Relaxed point defects in PtNiSi2 (Pmn21)

Each is one defect in a periodic cell, named by the atoms that it adds and removes. Nearby atoms may have rearranged, and its site needn't be the most stable one. Unless it was free, the lattice is the bulk crystal's, which may come from another functional.

One interstitial H atom (HNi8Pt8Si16), relaxed in r2SCAN with the lattice free:
33
Lattice="0 -5.3639 -5.814 0 -5.4003 5.8474 -6.9881 16.1463 -0.0502" pbc="T T T"
Ni -0.001 -4.003 -4.012
Ni -3.501 1.368 -4.03
Si -1.744 -2.251 -3.306
Si -5.257 8.513 -3.34
Si -3.501 5.099 -2.514
Si -3.501 -0.391 -2.375
Si -6.985 10.383 -2.423
Pt -1.748 -4.04 -1.783
Pt -1.767 1.354 -1.802
Pt -5.254 6.724 -1.817
H -3.501 3.998 -1.29
Ni -1.753 -1.327 -1.096
Ni -5.256 4.057 -1.138
Ni -5.249 9.437 -1.129
Si -6.985 13.069 -0.461
Si -0.016 -8.46 -0.394
Si -3.501 2.205 -0.362
Si -3.501 7.667 -0.433
Si -1.753 -4.944 0.543
Si -1.727 0.417 0.52
Si -5.248 5.82 0.51
Si -5.274 11.181 0.486
Pt -0.019 -6.691 1.139
Pt -3.501 -1.307 1.124
Pt -3.501 4.049 1.145
Pt -6.982 14.837 1.072
Ni -0.012 -4.021 1.818
Ni -3.501 1.379 1.79
Si -5.263 8.463 2.438
Si -1.738 -2.301 2.472
Si -0.017 -5.782 3.458
Pt -5.234 6.718 4.012
Ni -1.745 -1.343 4.71
